Relaxed point defects in Cs4SeTe3 (P2/m)

Each is one defect in a periodic cell, named by the atoms that it adds and removes. Nearby atoms may have rearranged, and its site needn't be the most stable one. Unless it was free, the lattice is the bulk crystal's, which may come from another functional.

One Cs vacancy (Cs23Se6Te18, charge +1), relaxed in r2SCAN+rVV10:
47
Lattice="0 -9.8255 0 -11.427 0 -0.0936 -0.0852 0 -18.067" pbc="T T T"
Se -10.458 -0.118 -17.538
Te -10.367 -4.846 -17.433
Cs -7.426 -2.412 -17.222
Cs -7.573 -7.406 -17.008
Cs -1.556 -2.389 -16.108
Te -4.576 -9.811 -15.942
Te -4.609 -4.851 -15.92
Cs -1.006 -7.571 -15.695
Te -6.867 -4.83 -14.313
Te -6.801 -0.051 -14.312
Cs -9.966 -2.258 -14.137
Cs -4.146 -7.355 -13.069
Cs -4.095 -2.371 -13.014
Te -1.172 -4.828 -12.854
Se -1.091 -0.088 -12.675
Cs -7.668 -7.464 -11.423
Se -10.587 -0.067 -11.367
Te -10.383 -4.847 -11.299
Cs -7.4 -2.417 -11.145
Cs -1.553 -7.459 -10.095
Te -4.68 -9.768 -9.957
Te -4.655 -4.946 -9.951
Cs -1.607 -2.357 -9.97
Te -6.894 -9.781 -8.291
Te -6.915 -4.953 -8.324
Cs -9.964 -7.474 -8.089
Cs -9.944 -2.326 -8.076
Cs -4.173 -2.42 -7.054
Cs -4.127 -7.391 -7.041
Te -1.172 -4.916 -6.878
Se -1.027 -9.821 -6.741
Se -10.517 -9.821 -5.387
Te -10.37 -4.915 -5.289
Cs -7.399 -7.407 -5.108
Cs -7.376 -2.45 -5.108
Cs -1.597 -2.347 -4.089
Cs -1.574 -7.481 -4.043
Te -4.65 -9.809 -3.895
Te -4.641 -4.936 -3.848
Te -6.846 -9.821 -2.199
Te -6.893 -4.951 -2.195
Cs -9.947 -2.332 -2.185
Cs -9.932 -7.509 -2.097
Cs -4.063 -2.411 -1.027
Cs -4.057 -7.411 -0.885
Te -1.135 -4.941 -0.851
Se -0.966 -0.006 -0.678

One Cs vacancy (Cs23Se6Te18, charge -1), relaxed in r2SCAN+rVV10:
47
Lattice="0 -9.8255 0 -11.427 0 -0.0936 -0.0852 0 -18.067" pbc="T T T"
Se -10.473 -0.077 -17.564
Te -10.362 -4.841 -17.418
Cs -7.404 -2.424 -17.165
Cs -7.575 -7.402 -16.946
Cs -1.564 -2.346 -16.119
Te -4.601 -9.792 -15.958
Te -4.583 -4.885 -15.939
Cs -1.061 -7.545 -15.716
Te -6.856 -4.852 -14.281
Te -6.833 -0.033 -14.282
Cs -9.968 -2.293 -14.095
Cs -4.176 -7.36 -13.09
Cs -4.113 -2.393 -13.062
Te -1.188 -4.865 -12.869
Se -1.088 -0.058 -12.702
Cs -7.667 -7.469 -11.426
Te -10.391 -4.857 -11.267
Se -10.579 -0.054 -11.336
Cs -7.38 -2.449 -11.152
Cs -1.562 -7.465 -10.146
Cs -1.611 -2.366 -10.053
Te -4.687 -9.791 -9.975
Te -4.646 -4.933 -9.951
Te -6.902 -9.793 -8.275
Te -6.922 -4.952 -8.296
Cs -9.964 -7.466 -8.121
Cs -9.961 -2.338 -8.119
Cs -4.125 -7.396 -7.079
Cs -4.159 -2.424 -7.091
Te -1.174 -4.918 -6.852
Se -1.018 -9.821 -6.734
Se -10.487 -9.818 -5.397
Te -10.34 -4.912 -5.284
Cs -7.361 -7.396 -5.115
Cs -7.352 -2.433 -5.123
Cs -1.577 -2.345 -4.065
Cs -1.562 -7.484 -4.014
Te -4.635 -9.801 -3.911
Te -4.604 -4.923 -3.896
Te -6.847 -9.809 -2.201
Te -6.871 -4.917 -2.22
Cs -9.924 -2.349 -2.15
Cs -9.908 -7.461 -2.07
Cs -4.085 -2.416 -1.018
Cs -4.09 -7.384 -0.875
Te -1.138 -4.922 -0.862
Se -0.972 -9.823 -0.748
